Relaxed structures from a DFT study of cyclo[C(CH2CH3)(O)CHCHCHCHCH] adsorbed on Mo(321)

They can include metastable forms and reference structures, such as a clean host or a free molecule. Learned potentials proposed many of the starting structures, and made any amorphous part.

A slab (C8H10Mo66O), relaxed in rev-vdW-DF2 with the first 30 atoms held:
85
Lattice="9.9571 0 0 -1.9914 11.1768 0 0 0 27.5" pbc="T T F"
Mo 0 0 6
Mo 7.966 1.863 6
Mo 5.974 3.726 6
Mo 3.983 5.588 6
Mo 1.991 7.451 6
Mo 0 9.314 6
Mo 2.987 0.532 6.841
Mo 0.996 2.395 6.841
Mo 8.961 4.258 6.841
Mo 6.97 6.121 6.841
Mo 4.978 7.983 6.841
Mo 2.987 9.846 6.841
Mo 5.974 1.065 7.683
Mo 3.983 2.927 7.683
Mo 1.991 4.79 7.683
Mo 0 6.653 7.683
Mo 7.966 8.516 7.683
Mo 5.974 10.379 7.683
Mo 8.961 1.597 8.525
Mo 6.97 3.46 8.525
Mo 4.978 5.322 8.525
Mo 2.987 7.185 8.525
Mo 0.996 9.048 8.525
Mo -0.996 10.911 8.525
Mo 3.983 0.266 9.366
Mo 1.991 2.129 9.366
Mo 0 3.992 9.366
Mo 7.966 5.854 9.366
Mo 5.974 7.717 9.366
Mo 3.983 9.58 9.366
Mo 6.992 0.802 10.221
Mo 4.999 2.663 10.225
Mo 3.004 4.524 10.224
Mo 1.024 6.381 10.218
Mo -0.979 8.252 10.204
Mo 6.986 10.11 10.216
Mo 0.032 1.316 11.065
Mo 7.997 3.179 11.079
Mo 6.007 5.039 11.052
Mo 4.019 6.896 11.07
Mo 2.037 8.759 11.063
Mo 0.04 10.625 11.066
Mo 3.009 1.838 11.897
Mo 1.011 3.729 11.931
Mo -0.965 5.592 11.866
Mo 6.985 7.452 11.873
Mo 5.007 9.308 11.889
Mo 3.027 11.158 11.901
Mo 3.98 4.235 12.748
Mo 0.064 7.965 12.749
Mo 7.979 0.501 12.784
Mo 5.967 2.393 12.761
Mo 2.011 6.118 12.803
Mo 7.972 9.829 12.76
Mo 0.953 1.082 13.477
Mo 8.948 2.915 13.499
Mo 6.955 4.847 13.524
Mo 4.977 6.685 13.48
Mo 3.006 8.56 13.48
Mo 0.965 10.409 13.49
Mo 3.934 1.554 14.207
Mo 1.977 3.434 14.218
Mo 8.054 7.28 14.24
Mo 3.982 10.862 14.233
Mo -0.118 5.351 14.326
Mo 5.972 9.034 14.347
H 5.918 3.445 15.711
C 6.667 4.242 15.686
C 6.264 5.624 15.659
C 8.056 3.893 15.845
H 5.175 5.786 15.797
O 6.968 7.99 15.879
H 8.287 2.821 15.968
C 9.014 4.851 16.335
C 8.637 6.261 16.263
C 7.123 6.619 16.441
H -0.693 6.948 16.846
H -0.134 4.515 16.991
H 5.082 8.083 17.715
H 4.59 6.378 17.847
C 6.756 6.703 17.93
C 5.314 7.125 18.203
H 6.964 5.712 18.37
H 7.454 7.418 18.395
H 5.153 7.25 19.284

A slab (C8H10Mo66O), relaxed in rev-vdW-DF2 with the first 30 atoms held:
85
Lattice="9.9571 0 0 -1.9914 11.1768 0 0 0 27.5" pbc="T T F"
Mo 0 0 6
Mo 7.966 1.863 6
Mo 5.974 3.726 6
Mo 3.983 5.588 6
Mo 1.991 7.451 6
Mo 0 9.314 6
Mo 2.987 0.532 6.841
Mo 0.996 2.395 6.841
Mo 8.961 4.258 6.841
Mo 6.97 6.121 6.841
Mo 4.978 7.983 6.841
Mo 2.987 9.846 6.841
Mo 5.974 1.065 7.683
Mo 3.983 2.927 7.683
Mo 1.991 4.79 7.683
Mo 0 6.653 7.683
Mo 7.966 8.516 7.683
Mo 5.974 10.379 7.683
Mo 8.961 1.597 8.525
Mo 6.97 3.46 8.525
Mo 4.978 5.322 8.525
Mo 2.987 7.185 8.525
Mo 0.996 9.048 8.525
Mo -0.996 10.911 8.525
Mo 3.983 0.266 9.366
Mo 1.991 2.129 9.366
Mo 0 3.992 9.366
Mo 7.966 5.854 9.366
Mo 5.974 7.717 9.366
Mo 3.983 9.58 9.366
Mo 6.997 0.787 10.206
Mo 4.993 2.666 10.214
Mo 3.009 4.512 10.2
Mo 1.009 6.382 10.223
Mo -0.974 8.241 10.225
Mo 6.996 10.103 10.221
Mo 4.005 6.884 11.028
Mo 0.049 1.3 11.071
Mo 8.008 3.181 11.063
Mo 6 5.04 11.074
Mo 2.025 8.754 11.07
Mo 0.039 10.62 11.082
Mo 3.025 1.85 11.918
Mo 1.04 3.715 11.893
Mo -0.941 5.587 11.899
Mo 7.013 7.426 11.884
Mo 5.007 9.281 11.909
Mo 3.027 11.152 11.895
Mo 6.061 2.334 12.724
Mo 2.01 6.097 12.745
Mo 8.022 0.495 12.777
Mo 4.046 4.254 12.783
Mo 0.014 7.984 12.797
Mo 7.982 9.788 12.79
Mo 1.002 1.089 13.497
Mo 8.975 2.918 13.468
Mo 4.945 6.68 13.53
Mo 2.934 8.556 13.456
Mo 0.976 10.397 13.505
Mo 6.976 4.731 13.579
Mo 4.054 1.597 14.209
Mo 0.02 5.265 14.235
Mo 5.867 9.05 14.248
Mo 3.942 10.909 14.239
Mo 1.89 3.503 14.273
Mo 7.877 7.069 14.275
O 3.932 3.704 14.907
C 6.209 4.289 15.641
C 4.421 6.018 15.602
H 6.508 3.273 15.932
C 4.74 4.569 15.884
H 3.393 6.305 15.861
C 5.436 7.04 15.866
C 7.18 5.313 16.032
C 6.802 6.683 16.235
H 5.057 7.995 16.283
H 8.106 4.959 16.5
H 7.329 7.279 16.989
H 4.416 2.99 17.312
C 4.237 4.08 17.253
H 3.141 4.227 17.279
C 4.883 4.779 18.447
H 4.709 5.865 18.417
H 5.97 4.611 18.47
H 4.462 4.396 19.387

A slab (C8H10Mo66O), relaxed in rev-vdW-DF2 with the first 30 atoms held:
85
Lattice="9.9571 0 0 -1.9914 11.1768 0 0 0 27.5" pbc="T T F"
Mo 0 0 6
Mo 7.966 1.863 6
Mo 5.974 3.726 6
Mo 3.983 5.588 6
Mo 1.991 7.451 6
Mo 0 9.314 6
Mo 2.987 0.532 6.841
Mo 0.996 2.395 6.841
Mo 8.961 4.258 6.841
Mo 6.97 6.121 6.841
Mo 4.978 7.983 6.841
Mo 2.987 9.846 6.841
Mo 5.974 1.065 7.683
Mo 3.983 2.927 7.683
Mo 1.991 4.79 7.683
Mo 0 6.653 7.683
Mo 7.966 8.516 7.683
Mo 5.974 10.379 7.683
Mo 8.961 1.597 8.525
Mo 6.97 3.46 8.525
Mo 4.978 5.322 8.525
Mo 2.987 7.185 8.525
Mo 0.996 9.048 8.525
Mo -0.996 10.911 8.525
Mo 3.983 0.266 9.366
Mo 1.991 2.129 9.366
Mo 0 3.992 9.366
Mo 7.966 5.854 9.366
Mo 5.974 7.717 9.366
Mo 3.983 9.58 9.366
Mo 6.992 0.802 10.222
Mo 5 2.663 10.225
Mo 3.004 4.524 10.224
Mo 1.025 6.381 10.217
Mo -0.979 8.252 10.204
Mo 6.986 10.11 10.216
Mo 0.033 1.316 11.065
Mo 7.997 3.179 11.079
Mo 6.007 5.039 11.052
Mo 4.02 6.896 11.071
Mo 2.037 8.76 11.063
Mo 0.04 10.625 11.066
Mo 3.011 1.838 11.897
Mo 1.013 3.729 11.931
Mo -0.965 5.592 11.866
Mo 6.984 7.452 11.873
Mo 5.007 9.308 11.889
Mo 3.028 11.158 11.901
Mo 3.982 4.235 12.75
Mo 0.064 7.965 12.747
Mo 7.981 0.501 12.785
Mo 5.97 2.393 12.763
Mo 2.012 6.118 12.802
Mo 7.972 9.829 12.76
Mo 0.954 1.083 13.478
Mo 8.951 2.916 13.5
Mo 6.957 4.849 13.526
Mo 4.979 6.685 13.48
Mo 3.006 8.56 13.48
Mo 0.966 10.408 13.49
Mo 3.936 1.554 14.207
Mo 1.98 3.434 14.219
Mo 8.054 7.28 14.239
Mo 3.984 10.862 14.234
Mo -0.114 5.351 14.325
Mo 5.972 9.033 14.348
H 5.959 3.442 15.73
C 6.703 4.243 15.698
C 6.288 5.622 15.676
H 5.202 5.781 15.835
C 8.093 3.904 15.862
O 6.976 7.992 15.88
H 8.331 2.834 15.99
C 9.043 4.871 16.346
C 8.658 6.279 16.263
C 7.145 6.627 16.449
H -0.66 6.975 16.819
H -0.094 4.545 16.994
C 6.715 6.696 17.923
H 5.637 6.935 17.925
H 6.821 5.679 18.337
H 7.424 8.713 18.322
C 7.475 7.712 18.77
H 8.534 7.439 18.882
H 7.041 7.766 19.779

A slab (C8H10Mo66O), relaxed in rev-vdW-DF2 with the first 30 atoms held:
85
Lattice="9.9571 0 0 -1.9914 11.1768 0 0 0 27.5" pbc="T T F"
Mo 0 0 6
Mo 7.966 1.863 6
Mo 5.974 3.726 6
Mo 3.983 5.588 6
Mo 1.991 7.451 6
Mo 0 9.314 6
Mo 2.987 0.532 6.841
Mo 0.996 2.395 6.841
Mo 8.961 4.258 6.841
Mo 6.97 6.121 6.841
Mo 4.978 7.983 6.841
Mo 2.987 9.846 6.841
Mo 5.974 1.065 7.683
Mo 3.983 2.927 7.683
Mo 1.991 4.79 7.683
Mo 0 6.653 7.683
Mo 7.966 8.516 7.683
Mo 5.974 10.379 7.683
Mo 8.961 1.597 8.525
Mo 6.97 3.46 8.525
Mo 4.978 5.322 8.525
Mo 2.987 7.185 8.525
Mo 0.996 9.048 8.525
Mo -0.996 10.911 8.525
Mo 3.983 0.266 9.366
Mo 1.991 2.129 9.366
Mo 0 3.992 9.366
Mo 7.966 5.854 9.366
Mo 5.974 7.717 9.366
Mo 3.983 9.58 9.366
Mo 6.991 0.79 10.225
Mo 5.005 2.652 10.22
Mo 3.014 4.513 10.206
Mo 1.01 6.391 10.215
Mo -0.974 8.237 10.201
Mo 6.984 10.107 10.224
Mo 0.022 10.61 11.028
Mo 0.034 1.303 11.069
Mo 8.005 3.169 11.082
Mo 6.023 5.026 11.071
Mo 4.026 6.907 11.063
Mo 2.017 8.765 11.073
Mo 3.016 1.831 11.908
Mo 1.036 3.701 11.894
Mo -0.958 5.575 11.919
Mo 7.015 7.44 11.891
Mo 5.033 9.313 11.899
Mo 3.031 11.152 11.885
Mo 2.078 6.059 12.724
Mo 7.983 9.823 12.743
Mo 7.978 0.532 12.8
Mo 5.99 2.336 12.791
Mo 4.041 4.221 12.777
Mo 0.062 7.978 12.785
Mo 0.941 1.105 13.455
Mo 8.942 2.945 13.506
Mo 6.979 4.818 13.499
Mo 4.994 6.643 13.466
Mo 0.962 10.404 13.526
Mo 2.994 8.459 13.572
Mo 3.876 1.597 14.246
Mo 1.95 3.457 14.241
Mo 0.075 5.314 14.211
Mo 5.989 8.993 14.227
Mo 7.874 7.223 14.279
Mo 3.889 10.793 14.283
O -0.048 7.418 14.923
C 2.228 8.008 15.624
C 0.439 9.735 15.587
H -0.589 10.031 15.825
H 2.524 6.989 15.907
C 0.757 8.285 15.878
C 1.451 10.753 15.872
C 3.195 9.025 16.038
H 3.064 0.532 16.288
C 2.813 10.391 16.25
H 4.121 8.669 16.503
H 8.183 7.327 16.935
H 3.344 10.99 16.999
C 0.336 7.815 17.283
H 0.653 6.762 17.395
H -1.502 8.983 17.539
C -1.149 7.944 17.611
H 0.932 8.402 18.004
H 8.603 7.588 18.631

A slab (C8H10Mo66O), relaxed in rev-vdW-DF2 with the first 30 atoms held:
85
Lattice="9.9571 0 0 -1.9914 11.1768 0 0 0 27.5" pbc="T T F"
Mo 0 0 6
Mo 7.966 1.863 6
Mo 5.974 3.726 6
Mo 3.983 5.588 6
Mo 1.991 7.451 6
Mo 0 9.314 6
Mo 2.987 0.532 6.841
Mo 0.996 2.395 6.841
Mo 8.961 4.258 6.841
Mo 6.97 6.121 6.841
Mo 4.978 7.983 6.841
Mo 2.987 9.846 6.841
Mo 5.974 1.065 7.683
Mo 3.983 2.927 7.683
Mo 1.991 4.79 7.683
Mo 0 6.653 7.683
Mo 7.966 8.516 7.683
Mo 5.974 10.379 7.683
Mo 8.961 1.597 8.525
Mo 6.97 3.46 8.525
Mo 4.978 5.322 8.525
Mo 2.987 7.185 8.525
Mo 0.996 9.048 8.525
Mo -0.996 10.911 8.525
Mo 3.983 0.266 9.366
Mo 1.991 2.129 9.366
Mo 0 3.992 9.366
Mo 7.966 5.854 9.366
Mo 5.974 7.717 9.366
Mo 3.983 9.58 9.366
Mo 6.993 0.793 10.219
Mo 5 2.662 10.217
Mo 3.01 4.525 10.229
Mo 1.018 6.378 10.225
Mo -0.972 8.244 10.204
Mo 6.982 10.11 10.21
Mo 0.033 1.311 11.063
Mo 8.005 3.167 11.056
Mo 6.002 5.053 11.081
Mo 4.014 6.891 11.067
Mo 2.039 8.755 11.074
Mo 0.042 10.621 11.064
Mo 3.023 1.844 11.904
Mo 1.017 3.715 11.909
Mo -0.964 5.587 11.918
Mo 6.983 7.467 11.867
Mo 4.999 9.288 11.879
Mo 3.02 11.165 11.895
Mo 0.036 7.976 12.745
Mo 7.993 0.461 12.784
Mo 5.993 2.394 12.769
Mo 3.983 4.242 12.759
Mo 2.008 6.106 12.786
Mo 8.016 9.847 12.754
Mo 0.962 1.084 13.485
Mo 8.93 2.957 13.48
Mo 6.958 4.777 13.46
Mo 2.992 8.56 13.463
Mo 0.967 10.408 13.48
Mo 5.026 6.678 13.643
Mo 3.949 1.565 14.228
Mo 1.937 3.423 14.21
Mo 7.995 7.338 14.238
Mo 3.938 10.917 14.212
Mo -0.11 5.267 14.321
Mo 5.97 9.008 14.4
H 6.402 4.556 15.642
C 6.302 5.669 15.573
C 4.922 6.1 15.81
H 4.128 5.356 15.908
O 8.73 6.203 15.851
C 4.664 7.455 16.17
C 7.11 7.934 16.289
C 7.375 6.403 16.413
H 3.635 7.74 16.409
C 5.719 8.371 16.488
H 7.856 8.522 16.84
H 5.5 9.234 17.124
H 8.664 4.188 17.578
H 6.925 3.819 17.655
C 7.407 5.944 17.879
C 7.717 4.461 18.067
H 6.43 6.2 18.321
H 8.166 6.56 18.389
H 7.808 4.225 19.137
